Relaxed structures from a DFT study of gaseous InCl(NH2)2; name: diamidochloroindium

They can include metastable forms and fragments. An ion may have rearranged or come apart. Learned potentials proposed many of the starting structures.

The neutral form of InCl(NH2)2 (1 Cl, 4 H, 1 In and 2 N atoms, singlet), relaxed in ωB97X-D3(BJ):
8
pbc="F F F"
In -0.39 0.22 -0.011
Cl -2.36 1.437 0.19
N 1.168 1.244 -0.736
H 1.126 2.249 -0.652
H 2.104 0.92 -0.541
N -0.557 -1.746 0.315
H -1.352 -2.049 0.857
H 0.261 -2.274 0.578

The cation of InCl(NH2)2 (1 Cl, 4 H, 1 In and 2 N atoms, charge +1, doublet), relaxed in ωB97X-D3(BJ):
8
pbc="F F F"
In -0.815 0.19 0.29
Cl -2.042 2.04 0.578
N 1.114 1.14 -0.443
H 1.92 0.69 -0.885
H 1.263 2.153 -0.409
N -0.557 -1.737 0.12
H -1.254 -2.356 0.511
H 0.371 -2.12 0.237

The anion of InCl(NH2)2 (1 Cl, 4 H, 1 In and 2 N atoms, charge -1, doublet), relaxed in ωB97X-D3(BJ):
8
pbc="F F F"
In 0.049 0.258 0.841
Cl -2.114 1.508 0.626
N 1.443 1.086 -0.526
H 1.077 0.923 -1.462
H 1.478 2.096 -0.419
N -0.513 -1.643 0.088
H -1.47 -1.838 0.369
H 0.051 -2.39 0.481
